Relaxed structures from a DFT study of F on Se's site in free-standing monolayer 2H-MoSe2

They can include metastable forms and reference structures, such as a clean host or a free molecule. Learned potentials proposed many of the starting structures, and made any amorphous part.

A slab (FMo36Se71, charge +2, net moment 1 μB), relaxed in r2SCAN+rVV10:
108
Lattice="19.822 0 0 -9.911 17.1663 0 0 0 19" pbc="T T F"
Se 0.001 1.906 7.768
Se 3.303 1.932 7.853
Se 6.607 1.916 7.898
Se 9.911 1.909 7.906
Se 13.218 1.917 7.898
Se 16.522 1.931 7.853
Se -1.672 4.758 7.856
Se 1.674 4.757 7.856
Se 4.961 4.769 7.896
Se 8.259 4.772 7.908
Se 11.565 4.772 7.908
Se 14.862 4.769 7.898
Se -3.305 7.624 7.897
Se 0 7.621 7.881
Se 3.307 7.625 7.898
Se 6.613 7.629 7.909
Se 9.911 7.626 7.912
Se 13.211 7.63 7.909
Se -4.96 10.485 7.905
Se -1.656 10.488 7.899
Se 1.658 10.487 7.898
Se 4.96 10.486 7.905
Se 8.26 10.489 7.908
Se 11.564 10.489 7.909
Se 0 13.349 7.899
Se 9.912 13.343 7.898
Se -6.616 13.351 7.895
Se -3.306 13.352 7.9
Se 3.307 13.353 7.899
Se 6.618 13.35 7.894
Se -8.276 16.202 7.854
Se -4.961 16.213 7.884
Se -1.655 16.218 7.897
Se 1.657 16.217 7.897
Se 4.963 16.214 7.885
Se 8.28 16.202 7.853
Mo 0.001 0.038 9.471
Mo 3.271 0.024 9.514
Mo 16.555 0.023 9.514
Mo -1.615 2.84 9.473
Mo 1.616 2.84 9.473
Mo 0.001 5.683 9.515
Mo 6.594 0.006 9.551
Mo 13.228 0.008 9.551
Mo 4.936 2.859 9.551
Mo 8.257 2.866 9.564
Mo 11.567 2.864 9.564
Mo 14.889 2.858 9.551
Mo -3.297 5.708 9.552
Mo 3.299 5.708 9.551
Mo 6.602 5.719 9.567
Mo 9.913 5.718 9.571
Mo 13.22 5.721 9.567
Mo -4.952 8.575 9.565
Mo -1.647 8.569 9.551
Mo 1.647 8.569 9.551
Mo 4.956 8.576 9.564
Mo 8.261 8.586 9.571
Mo 11.56 8.584 9.571
Mo -3.309 11.443 9.56
Mo 0.002 11.437 9.556
Mo 3.309 11.445 9.56
Mo 9.912 11.443 9.567
Mo -6.609 11.452 9.564
Mo 6.61 11.45 9.564
Mo -8.267 14.321 9.551
Mo -4.969 14.309 9.551
Mo -1.652 14.312 9.556
Mo 1.653 14.309 9.556
Mo 4.972 14.307 9.551
Mo 8.269 14.323 9.55
Mo 0.001 17.163 9.56
F 0 1.903 10.657
Se 3.233 1.917 11.176
Se 6.59 1.908 11.214
Se 9.911 1.904 11.221
Se 13.234 1.909 11.214
Se 16.592 1.915 11.177
Se -1.624 4.706 11.174
Se 1.626 4.705 11.174
Se 4.943 4.759 11.218
Se 8.254 4.767 11.229
Se 11.57 4.766 11.229
Se 14.88 4.759 11.218
Se -3.291 7.613 11.215
Se 0 7.586 11.197
Se 3.293 7.614 11.214
Se 6.606 7.628 11.228
Se 9.911 7.626 11.232
Se 13.218 7.629 11.228
Se -4.956 10.488 11.222
Se -1.652 10.481 11.213
Se 1.654 10.48 11.214
Se 4.956 10.489 11.222
Se 8.257 10.497 11.229
Se 11.566 10.496 11.228
Se 0 13.349 11.214
Se -6.618 13.37 11.217
Se -3.31 13.359 11.212
Se 3.311 13.361 11.213
Se 6.62 13.368 11.216
Se 9.911 13.364 11.216
Se -4.992 16.232 11.193
Se -1.663 16.219 11.215
Se 1.665 16.217 11.214
Se 4.994 16.231 11.192
Se -8.299 16.27 11.173
Se 8.302 16.27 11.174

A slab (FMo36Se71, charge +1), relaxed in r2SCAN+rVV10:
108
Lattice="19.822 0 0 -9.911 17.1663 0 0 0 19" pbc="T T F"
Se 0.001 1.907 7.765
Se 3.306 1.93 7.855
Se 6.608 1.915 7.9
Se 9.911 1.913 7.91
Se 13.216 1.915 7.899
Se 16.517 1.931 7.854
Se -1.673 4.759 7.854
Se 1.673 4.758 7.854
Se 4.964 4.773 7.9
Se 8.262 4.772 7.914
Se 11.561 4.772 7.914
Se 14.858 4.773 7.9
Se -3.31 7.625 7.9
Se 0 7.625 7.885
Se 3.311 7.625 7.9
Se 6.612 7.629 7.914
Se 9.911 7.629 7.92
Se 13.21 7.629 7.914
Se -4.96 10.487 7.91
Se -1.654 10.487 7.901
Se 1.655 10.487 7.901
Se 4.961 10.487 7.91
Se 8.262 10.486 7.914
Se 11.561 10.486 7.914
Se -6.614 13.347 7.9
Se -3.307 13.35 7.901
Se 3.308 13.35 7.901
Se 6.615 13.347 7.9
Se 9.912 13.341 7.9
Se 0 13.351 7.902
Se -8.277 16.199 7.855
Se -4.958 16.214 7.885
Se -1.653 16.216 7.901
Se 1.653 16.216 7.901
Se 4.96 16.214 7.884
Se 8.28 16.198 7.854
Mo 0.001 0.041 9.469
Mo 3.27 0.02 9.512
Mo 16.554 0.02 9.512
Mo -1.615 2.84 9.468
Mo 1.617 2.841 9.469
Mo 0 5.682 9.512
Mo 6.596 0.006 9.552
Mo 9.911 0.002 9.561
Mo 13.227 0.007 9.551
Mo 4.939 2.862 9.55
Mo 8.254 2.863 9.567
Mo 11.569 2.863 9.567
Mo 14.885 2.861 9.55
Mo -3.295 5.707 9.55
Mo 3.295 5.706 9.551
Mo 6.606 5.721 9.57
Mo 9.911 5.721 9.576
Mo 13.217 5.721 9.57
Mo -1.652 8.569 9.551
Mo 1.652 8.569 9.551
Mo 4.955 8.577 9.567
Mo 8.259 8.583 9.576
Mo 11.563 8.583 9.576
Mo 14.868 8.577 9.567
Mo -3.306 11.442 9.561
Mo 0 11.439 9.557
Mo 3.307 11.443 9.561
Mo 6.613 11.447 9.567
Mo 9.911 11.446 9.57
Mo 13.211 11.447 9.567
Mo -8.267 14.32 9.55
Mo -4.967 14.312 9.552
Mo -1.656 14.307 9.557
Mo 1.656 14.307 9.557
Mo 4.968 14.312 9.551
Mo 8.269 14.32 9.55
F 0.001 1.907 10.655
Se 3.234 1.915 11.17
Se 6.588 1.907 11.214
Se 9.912 1.906 11.222
Se 13.235 1.907 11.213
Se 16.589 1.914 11.17
Se -1.623 4.705 11.17
Se 1.623 4.703 11.171
Se 4.943 4.761 11.216
Se 8.255 4.765 11.231
Se 11.568 4.765 11.23
Se 14.88 4.761 11.216
Se -3.293 7.612 11.214
Se 0 7.587 11.191
Se 3.294 7.613 11.214
Se 6.603 7.627 11.231
Se 9.911 7.629 11.235
Se 13.22 7.627 11.231
Se -4.954 10.49 11.222
Se -1.65 10.479 11.212
Se 1.651 10.479 11.212
Se 4.955 10.491 11.222
Se 8.259 10.495 11.231
Se 11.564 10.495 11.231
Se -6.617 13.368 11.214
Se -3.312 13.358 11.212
Se 0.001 13.351 11.212
Se 3.313 13.358 11.212
Se 6.617 13.368 11.213
Se 9.912 13.366 11.216
Se -4.992 16.233 11.192
Se -1.662 16.216 11.212
Se 1.663 16.216 11.212
Se 4.993 16.233 11.191
Se -8.3 16.27 11.17
Se 8.302 16.269 11.171

A slab (FMo36Se71, net moment 1 μB), relaxed in r2SCAN+rVV10:
108
Lattice="19.822 0 0 -9.911 17.1663 0 0 0 19" pbc="T T F"
Se -0.021 1.92 7.801
Se 16.457 1.889 7.777
Se -1.667 4.83 7.777
Se 3.302 1.924 7.859
Se 6.605 1.911 7.887
Se 9.901 1.908 7.889
Se 13.189 1.904 7.863
Se 1.671 4.737 7.868
Se 4.957 4.77 7.898
Se 8.253 4.772 7.9
Se 11.549 4.772 7.885
Se 14.85 4.778 7.856
Se 0.009 7.633 7.875
Se 3.307 7.618 7.903
Se 6.605 7.63 7.909
Se 9.903 7.634 7.903
Se 13.205 7.639 7.885
Se -3.314 7.654 7.863
Se -4.961 10.499 7.889
Se -1.65 10.496 7.885
Se 1.658 10.489 7.897
Se 4.96 10.488 7.911
Se 8.257 10.492 7.909
Se 11.556 10.494 7.9
Se 0.003 13.35 7.892
Se 3.308 13.347 7.897
Se 9.91 13.349 7.898
Se -6.612 13.352 7.887
Se -3.304 13.352 7.887
Se 6.619 13.354 7.903
Se -8.275 16.206 7.859
Se -4.954 16.212 7.874
Se -1.653 16.212 7.887
Se 1.648 16.208 7.885
Se 4.957 16.203 7.875
Se 8.296 16.211 7.868
Mo 18.101 2.901 9.35
Mo 0.026 0.045 9.497
Mo 3.287 0.009 9.512
Mo 6.601 0.002 9.54
Mo 9.909 0 9.544
Mo 13.217 0.005 9.53
Mo 16.542 0.014 9.501
Mo 1.626 2.816 9.497
Mo 4.947 2.856 9.544
Mo 11.56 2.861 9.539
Mo 14.862 2.852 9.494
Mo -3.298 5.73 9.494
Mo 0 5.694 9.501
Mo 13.211 5.724 9.531
Mo -4.957 8.586 9.539
Mo -1.655 8.578 9.53
Mo 1.65 8.575 9.548
Mo -3.304 11.445 9.544
Mo 0.001 11.441 9.549
Mo -8.26 14.315 9.545
Mo -4.961 14.309 9.54
Mo -1.654 14.306 9.545
Mo 1.654 14.306 9.549
Mo 4.961 14.31 9.548
Mo 8.253 2.86 9.551
Mo 3.292 5.698 9.554
Mo 6.603 5.719 9.562
Mo 9.908 5.722 9.555
Mo 4.952 8.576 9.566
Mo 8.257 8.584 9.566
Mo 11.561 8.586 9.555
Mo -6.61 11.45 9.551
Mo 3.304 11.444 9.56
Mo 9.911 11.449 9.562
Mo 6.612 11.45 9.566
Mo 8.274 14.327 9.554
F 0.242 1.767 10.763
Se 16.586 1.933 11.123
Se -1.64 4.697 11.123
Se 3.266 1.903 11.178
Se 6.598 1.902 11.203
Se 9.913 1.906 11.202
Se 13.234 1.913 11.182
Se 1.606 4.702 11.173
Se 4.944 4.755 11.212
Se 8.259 4.763 11.214
Se 11.572 4.766 11.199
Se 14.884 4.758 11.157
Se -3.299 7.61 11.182
Se -0.01 7.594 11.178
Se 3.289 7.609 11.211
Se 6.604 7.625 11.223
Se 9.914 7.627 11.216
Se 13.221 7.623 11.199
Se -4.954 10.489 11.202
Se -1.654 10.479 11.197
Se 1.647 10.482 11.21
Se 4.954 10.491 11.219
Se 8.261 10.496 11.223
Se 11.567 10.493 11.214
Se -6.608 13.362 11.203
Se -3.308 13.355 11.199
Se -0.001 13.352 11.203
Se 3.308 13.36 11.21
Se 6.617 13.374 11.211
Se 9.917 13.368 11.212
Se -8.275 16.248 11.177
Se -4.976 16.224 11.185
Se -1.657 16.215 11.199
Se 1.661 16.22 11.197
Se 4.982 16.239 11.178
Se 8.294 16.285 11.173

A slab (FMo36Se71, charge -1, net moment 2 μB), relaxed in r2SCAN+rVV10:
108
Lattice="19.822 0 0 -9.911 17.1663 0 0 0 19" pbc="T T F"
Se -0.011 1.9 7.799
Se 16.474 1.896 7.792
Se -1.654 4.809 7.798
Se -8.227 16.193 7.802
Se 8.228 16.177 7.793
Se 3.3 1.933 7.86
Se 6.606 1.911 7.888
Se 9.906 1.907 7.89
Se 13.199 1.905 7.867
Se 1.673 4.75 7.861
Se 4.962 4.772 7.891
Se 8.26 4.769 7.896
Se 11.56 4.769 7.886
Se 14.864 4.773 7.863
Se -3.305 7.645 7.864
Se 0.008 7.635 7.87
Se 3.307 7.625 7.888
Se 6.609 7.628 7.896
Se 9.911 7.629 7.894
Se 13.215 7.633 7.883
Se -4.952 10.492 7.882
Se -1.649 10.494 7.88
Se 1.652 10.49 7.885
Se 4.953 10.484 7.891
Se 8.259 10.487 7.887
Se 11.566 10.489 7.884
Se -6.595 13.343 7.865
Se -0.002 13.35 7.885
Se 3.294 13.343 7.879
Se 6.598 13.338 7.868
Se 9.914 13.346 7.864
Se -3.299 13.351 7.88
Se -4.947 16.216 7.87
Se -1.652 16.213 7.884
Se 1.64 16.208 7.879
Se 4.933 16.199 7.854
Mo 18.129 2.879 9.379
Mo 9.898 17.123 9.381
Mo 3.299 0.018 9.506
Mo 1.635 2.849 9.506
Mo 4.947 2.862 9.541
Mo 8.256 2.861 9.549
Mo 11.565 2.859 9.539
Mo 14.874 2.851 9.502
Mo -3.288 5.728 9.501
Mo 0.012 5.708 9.505
Mo 3.3 5.712 9.541
Mo 9.914 5.721 9.55
Mo 13.22 5.722 9.533
Mo -4.95 8.584 9.536
Mo -1.651 8.581 9.528
Mo 1.651 8.582 9.538
Mo 4.954 8.579 9.549
Mo 11.567 8.585 9.545
Mo -6.604 11.449 9.536
Mo -3.301 11.445 9.538
Mo 0 11.442 9.541
Mo 3.3 11.442 9.543
Mo 6.607 11.445 9.54
Mo 9.914 11.448 9.534
Mo -8.246 14.315 9.502
Mo -4.957 14.307 9.528
Mo -1.653 14.306 9.541
Mo 1.649 14.303 9.539
Mo 4.95 14.302 9.524
Mo 8.254 14.316 9.504
Mo -3.305 17.165 9.538
Mo -0.003 17.163 9.543
Mo 3.298 17.162 9.524
Mo 6.606 17.163 9.48
Mo 6.608 5.722 9.553
Mo 8.26 8.585 9.55
F 0.231 2.028 10.812
Se 16.588 1.904 11.126
Se -1.627 4.697 11.13
Se -8.31 16.27 11.128
Se 8.289 16.273 11.13
Se 3.265 1.904 11.175
Se 6.597 1.903 11.198
Se 9.916 1.905 11.2
Se 13.239 1.905 11.179
Se 1.628 4.733 11.174
Se 4.947 4.763 11.203
Se 8.261 4.766 11.208
Se 11.577 4.765 11.197
Se 14.894 4.756 11.163
Se -3.292 7.612 11.183
Se -0.003 7.604 11.177
Se 3.295 7.62 11.199
Se 6.607 7.631 11.208
Se 9.917 7.632 11.204
Se 13.225 7.625 11.195
Se -4.953 10.492 11.194
Se -1.652 10.482 11.193
Se 1.649 10.486 11.199
Se 4.956 10.494 11.2
Se 8.264 10.503 11.198
Se 11.565 10.501 11.195
Se -6.617 13.37 11.183
Se -3.31 13.355 11.192
Se -0.001 13.35 11.197
Se 3.307 13.356 11.194
Se 6.617 13.372 11.18
Se 9.915 13.381 11.164
Se -4.977 16.222 11.178
Se -1.657 16.212 11.199
Se 1.658 16.213 11.193
Se 4.973 16.222 11.163

A slab (FMo36Se71, charge -1), relaxed in r2SCAN+rVV10:
108
Lattice="19.822 0 0 -9.911 17.1663 0 0 0 19" pbc="T T F"
Se 0.01 1.912 7.807
Se 3.37 1.892 7.764
Se 1.673 4.833 7.764
Se 4.978 4.781 7.846
Se 6.638 1.902 7.858
Se 9.922 1.906 7.894
Se 13.216 1.906 7.897
Se 16.53 1.92 7.891
Se -1.665 4.715 7.894
Se 8.278 4.772 7.888
Se 11.576 4.771 7.913
Se 14.873 4.764 7.914
Se -3.303 7.604 7.922
Se -0.01 7.635 7.871
Se 6.621 7.643 7.888
Se 9.924 7.636 7.914
Se 13.222 7.628 7.926
Se 3.315 7.658 7.858
Se -4.961 10.487 7.926
Se -1.662 10.487 7.906
Se 1.647 10.498 7.887
Se 4.96 10.5 7.893
Se 8.268 10.499 7.912
Se 11.566 10.496 7.926
Se -3.312 13.344 7.906
Se -0.006 13.348 7.897
Se -6.628 13.364 7.922
Se 3.301 13.352 7.893
Se 6.607 13.352 7.897
Se 9.911 13.358 7.914
Se -8.311 16.227 7.894
Se -4.955 16.2 7.872
Se -1.647 16.204 7.887
Se 1.651 16.209 7.893
Se 4.951 16.209 7.885
Se 8.276 16.215 7.89
Mo 1.708 2.894 9.308
Mo 3.297 0.029 9.493
Mo 6.606 0.003 9.527
Mo -0.042 0.08 9.539
Mo -1.6 2.785 9.538
Mo 4.964 2.854 9.481
Mo 8.262 2.859 9.539
Mo 0.023 5.7 9.492
Mo 3.303 5.732 9.481
Mo 6.614 5.725 9.528
Mo 1.655 8.579 9.527
Mo 4.955 8.585 9.539
Mo 3.301 11.444 9.548
Mo 4.952 14.306 9.55
Mo -0.001 17.163 9.548
Mo 3.303 17.162 9.55
Mo 6.606 17.164 9.534
Mo 11.567 2.855 9.559
Mo 14.862 2.853 9.559
Mo 9.917 5.721 9.562
Mo 13.225 5.716 9.577
Mo 16.533 5.683 9.573
Mo -4.948 8.574 9.58
Mo -1.644 8.574 9.556
Mo 8.262 8.587 9.562
Mo 11.568 8.585 9.58
Mo -3.304 11.443 9.571
Mo -0.002 11.441 9.553
Mo 6.604 11.449 9.559
Mo -6.611 11.454 9.58
Mo 9.911 11.455 9.577
Mo -4.959 14.316 9.557
Mo -1.655 14.304 9.553
Mo 1.649 14.303 9.55
Mo 8.25 14.304 9.559
Mo 11.537 14.336 9.573
F -0.404 1.671 10.936
Se 3.213 1.947 11.106
Se 1.641 4.669 11.106
Se 4.935 4.756 11.146
Se 6.58 1.913 11.178
Se 9.902 1.903 11.206
Se 13.214 1.895 11.216
Se 16.54 1.897 11.193
Se -1.574 4.698 11.188
Se 14.881 4.747 11.231
Se 8.246 4.764 11.2
Se 11.563 4.76 11.222
Se -3.279 7.602 11.221
Se 0.02 7.587 11.177
Se 3.295 7.602 11.178
Se 6.597 7.62 11.2
Se 9.907 7.626 11.224
Se 13.222 7.623 11.236
Se -4.951 10.492 11.232
Se -1.644 10.481 11.218
Se 1.652 10.474 11.199
Se 4.948 10.483 11.206
Se 8.252 10.494 11.222
Se 11.562 10.499 11.236
Se -0.003 13.349 11.209
Se 3.3 13.349 11.206
Se -6.618 13.386 11.222
Se -3.308 13.363 11.218
Se 6.597 13.356 11.216
Se 9.901 13.373 11.231
Se -4.982 16.25 11.177
Se -1.665 16.22 11.199
Se 1.649 16.21 11.206
Se 4.962 16.216 11.202
Se 8.26 16.234 11.194
Se -8.281 16.314 11.188

A slab (FMo36Se71, charge -1, net moment 2 μB), relaxed in HSE06:
108
Lattice="19.6876 0 0 -9.8438 17.05 0 0 0 19" pbc="T T F"
Se -0.011 1.888 7.831
Se 16.355 1.878 7.802
Se -1.638 4.781 7.812
Se -8.164 16.084 7.814
Se 8.164 16.065 7.803
Se 3.272 1.924 7.884
Se 6.559 1.899 7.895
Se 9.837 1.894 7.892
Se 13.106 1.89 7.871
Se 1.661 4.712 7.884
Se 4.927 4.739 7.899
Se 8.202 4.737 7.898
Se 11.482 4.736 7.887
Se 14.765 4.74 7.871
Se -3.281 7.593 7.87
Se 0.009 7.579 7.882
Se 3.283 7.572 7.895
Se 6.563 7.577 7.898
Se 9.844 7.578 7.894
Se 13.126 7.581 7.884
Se -4.919 10.421 7.884
Se -1.638 10.421 7.884
Se 1.64 10.416 7.889
Se 4.918 10.413 7.893
Se 8.202 10.417 7.887
Se 11.488 10.419 7.884
Se 6.55 13.247 7.872
Se -6.55 13.254 7.87
Se -3.278 13.262 7.884
Se -0.004 13.259 7.888
Se 3.271 13.252 7.883
Se 9.847 13.259 7.871
Se -4.916 16.11 7.881
Se -1.643 16.103 7.888
Se 1.628 16.097 7.883
Se 4.899 16.089 7.864
Mo 17.991 2.863 9.387
Mo 9.831 16.993 9.389
Mo 3.281 0.019 9.518
Mo 6.563 0 9.539
Mo 1.627 2.832 9.534
Mo 4.918 2.845 9.546
Mo 8.201 2.842 9.545
Mo 11.484 2.84 9.534
Mo 14.765 2.829 9.502
Mo -3.267 5.692 9.503
Mo 0.015 5.671 9.518
Mo 3.281 5.677 9.546
Mo 6.565 5.685 9.549
Mo 9.847 5.683 9.542
Mo 13.129 5.684 9.527
Mo -4.917 8.526 9.531
Mo -1.64 8.524 9.528
Mo 1.641 8.524 9.539
Mo 4.921 8.522 9.545
Mo 8.205 8.527 9.542
Mo 11.489 8.527 9.537
Mo -6.559 11.371 9.531
Mo -3.279 11.368 9.534
Mo -0.001 11.364 9.537
Mo 3.277 11.364 9.539
Mo 6.561 11.367 9.535
Mo 9.846 11.37 9.528
Mo -8.188 14.217 9.503
Mo -4.923 14.209 9.528
Mo -1.643 14.208 9.537
Mo 1.637 14.206 9.535
Mo 4.914 14.202 9.523
Mo 8.192 14.215 9.503
Mo -0.004 17.047 9.539
Mo 3.272 17.046 9.523
Mo 6.555 17.045 9.488
F 0.262 2.037 10.861
Se 16.462 1.892 11.125
Se -1.624 4.673 11.131
Se -8.25 16.15 11.13
Se 8.227 16.152 11.127
Se 3.259 1.892 11.181
Se 6.558 1.892 11.192
Se 9.848 1.893 11.188
Se 13.142 1.892 11.171
Se 1.626 4.715 11.181
Se 4.921 4.735 11.198
Se 8.208 4.736 11.195
Se 11.496 4.734 11.184
Se 14.788 4.724 11.153
Se -3.274 7.563 11.174
Se -0.003 7.56 11.175
Se 3.276 7.574 11.192
Se 6.565 7.582 11.195
Se 9.85 7.581 11.189
Se 13.133 7.574 11.181
Se -4.921 10.42 11.182
Se -1.642 10.413 11.183
Se 1.637 10.417 11.189
Se 4.922 10.423 11.189
Se 8.208 10.43 11.185
Se 11.486 10.428 11.182
Se -6.571 13.275 11.174
Se -3.287 13.263 11.182
Se -0.002 13.259 11.186
Se 3.282 13.263 11.183
Se 6.569 13.276 11.172
Se 9.846 13.287 11.154
Se -4.937 16.108 11.175
Se -1.644 16.101 11.189
Se 1.643 16.102 11.183
Se 4.931 16.108 11.159

A slab (FMo36Se71, charge -1), relaxed in HSE06:
108
Lattice="19.6876 0 0 -9.8438 17.05 0 0 0 19" pbc="T T F"
Se 0.009 1.9 7.834
Se 3.36 1.869 7.771
Se 1.657 4.816 7.772
Se 6.597 1.887 7.864
Se 9.856 1.893 7.899
Se 13.127 1.894 7.906
Se 16.415 1.905 7.903
Se -1.655 4.681 7.911
Se 4.944 4.748 7.852
Se 8.223 4.74 7.893
Se 11.498 4.739 7.918
Se 14.772 4.733 7.924
Se -3.281 7.553 7.932
Se -0.012 7.586 7.882
Se 3.292 7.61 7.864
Se 6.576 7.592 7.893
Se 9.856 7.585 7.919
Se 13.132 7.577 7.933
Se -4.928 10.416 7.934
Se -1.651 10.416 7.915
Se 1.635 10.428 7.894
Se 4.927 10.43 7.9
Se 8.213 10.429 7.918
Se 11.488 10.425 7.933
Se -6.584 13.273 7.931
Se -3.289 13.253 7.915
Se -0.006 13.257 7.905
Se 3.278 13.262 7.9
Se 6.563 13.263 7.906
Se 9.844 13.269 7.924
Se -8.257 16.118 7.91
Se -4.92 16.087 7.882
Se -1.635 16.093 7.894
Se 1.64 16.099 7.9
Se 4.916 16.099 7.895
Se 8.217 16.105 7.903
Mo 1.716 2.883 9.303
Mo 3.279 0.022 9.499
Mo 6.564 0.003 9.528
Mo 4.937 2.834 9.48
Mo 8.208 2.84 9.538
Mo 0.017 5.669 9.499
Mo 3.282 5.699 9.48
Mo 6.57 5.687 9.525
Mo 1.644 8.524 9.528
Mo 4.923 8.53 9.538
Mo 3.279 11.367 9.548
Mo 0 17.047 9.548
Mo 6.557 17.047 9.541
Mo 19.637 0.066 9.55
Mo 11.487 2.837 9.559
Mo 14.76 2.834 9.562
Mo 18.078 2.765 9.551
Mo 16.419 5.648 9.577
Mo 9.849 5.683 9.56
Mo 13.134 5.678 9.577
Mo -4.916 8.517 9.582
Mo -1.635 8.517 9.559
Mo 8.206 8.53 9.56
Mo 11.489 8.527 9.579
Mo -6.566 11.376 9.582
Mo -3.282 11.366 9.572
Mo -0.002 11.364 9.555
Mo 6.56 11.371 9.559
Mo 9.844 11.377 9.577
Mo -4.925 14.217 9.559
Mo -1.643 14.207 9.554
Mo 1.637 14.206 9.551
Mo 4.917 14.208 9.551
Mo 8.194 14.208 9.563
Mo 11.46 14.237 9.577
Mo 3.279 17.046 9.551
F -0.419 1.656 10.926
Se 3.2 1.938 11.099
Se 1.638 4.643 11.098
Se 4.903 4.725 11.136
Se 6.538 1.901 11.17
Se 9.835 1.891 11.198
Se 13.121 1.883 11.209
Se 16.412 1.881 11.197
Se -1.567 4.674 11.185
Se 8.191 4.732 11.19
Se 11.482 4.728 11.214
Se 14.776 4.717 11.226
Se 0.02 7.542 11.174
Se -3.259 7.553 11.218
Se 3.275 7.553 11.171
Se 6.553 7.569 11.19
Se 9.838 7.574 11.215
Se 13.13 7.572 11.229
Se -4.919 10.421 11.226
Se -1.633 10.411 11.212
Se 1.642 10.405 11.193
Se 4.915 10.413 11.198
Se 8.196 10.421 11.214
Se 11.482 10.426 11.229
Se -6.572 13.292 11.218
Se -3.284 13.272 11.212
Se -0.002 13.26 11.203
Se 3.277 13.258 11.199
Se 6.551 13.263 11.209
Se 9.833 13.28 11.226
Se -4.942 16.138 11.174
Se -1.652 16.111 11.193
Se 1.636 16.1 11.199
Se 4.923 16.103 11.199
Se 8.195 16.115 11.196
Se -8.219 16.198 11.185

A slab (FMo36Se71, charge -1), relaxed in HSE06:
108
Lattice="19.6876 0 0 -9.8438 17.05 0 0 0 19" pbc="T T F"
Se -0.004 1.892 7.835
Se 16.349 1.88 7.795
Se -1.634 4.775 7.815
Se -8.167 16.09 7.817
Se 8.163 16.06 7.796
Se 3.275 1.926 7.889
Se 6.562 1.899 7.903
Se 9.836 1.893 7.901
Se 13.102 1.889 7.876
Se 1.665 4.713 7.889
Se 4.93 4.741 7.905
Se 8.204 4.737 7.906
Se 11.481 4.736 7.894
Se 14.764 4.74 7.875
Se -3.28 7.593 7.875
Se 0.01 7.577 7.889
Se 3.284 7.574 7.903
Se 6.564 7.578 7.907
Se 9.845 7.578 7.903
Se 13.127 7.581 7.892
Se -4.918 10.422 7.893
Se -1.638 10.421 7.893
Se 1.64 10.416 7.899
Se 4.918 10.413 7.902
Se 8.202 10.416 7.895
Se 11.488 10.419 7.892
Se 6.547 13.244 7.877
Se -6.549 13.255 7.876
Se -3.279 13.262 7.893
Se -0.005 13.258 7.898
Se 3.269 13.251 7.891
Se 9.846 13.258 7.876
Se -4.917 16.111 7.889
Se -1.644 16.103 7.898
Se 1.626 16.096 7.891
Se 4.897 16.088 7.87
Mo 17.985 2.841 9.383
Mo 9.81 16.998 9.385
Mo 3.279 0.023 9.524
Mo 6.562 0 9.547
Mo 16.405 -0.001 9.487
Mo 1.634 2.836 9.542
Mo 11.484 2.84 9.542
Mo 14.765 2.825 9.504
Mo -3.267 5.69 9.504
Mo 0.018 5.669 9.523
Mo 13.129 5.682 9.534
Mo -4.916 8.525 9.539
Mo -1.64 8.521 9.535
Mo 1.641 8.524 9.548
Mo 11.49 8.528 9.545
Mo -6.56 11.372 9.539
Mo -3.279 11.368 9.543
Mo -0.001 11.364 9.547
Mo 3.277 11.365 9.548
Mo 6.561 11.367 9.543
Mo 9.845 11.37 9.535
Mo -8.191 14.218 9.505
Mo -4.924 14.21 9.535
Mo -1.643 14.208 9.547
Mo 1.636 14.205 9.544
Mo 4.914 14.201 9.529
Mo 8.189 14.216 9.506
Mo -0.004 17.047 9.548
Mo 3.271 17.047 9.528
Mo 4.921 2.847 9.552
Mo 8.202 2.842 9.554
Mo 3.285 5.679 9.552
Mo 6.567 5.686 9.557
Mo 9.848 5.683 9.551
Mo 4.922 8.523 9.554
Mo 8.205 8.529 9.552
F 0.296 2.057 10.891
Se 16.463 1.884 11.129
Se -1.623 4.658 11.124
Se -8.262 16.157 11.124
Se 8.222 16.157 11.132
Se 3.264 1.894 11.187
Se 6.559 1.893 11.2
Se 9.849 1.893 11.197
Se 13.144 1.892 11.177
Se 1.631 4.718 11.187
Se 4.923 4.736 11.205
Se 8.209 4.736 11.204
Se 11.498 4.734 11.193
Se 14.791 4.721 11.156
Se -3.272 7.558 11.18
Se -0.003 7.557 11.182
Se 3.278 7.574 11.2
Se 6.566 7.583 11.204
Se 9.851 7.582 11.198
Se 13.135 7.573 11.189
Se -4.921 10.42 11.19
Se -1.643 10.411 11.192
Se 1.637 10.416 11.199
Se 4.923 10.424 11.198
Se 8.208 10.432 11.193
Se 11.485 10.43 11.189
Se -6.575 13.279 11.18
Se -3.289 13.263 11.191
Se -0.003 13.259 11.196
Se 3.283 13.264 11.192
Se 6.569 13.278 11.178
Se 9.844 13.29 11.157
Se -4.941 16.11 11.182
Se -1.645 16.101 11.199
Se 1.645 16.103 11.191
Se 4.936 16.111 11.159
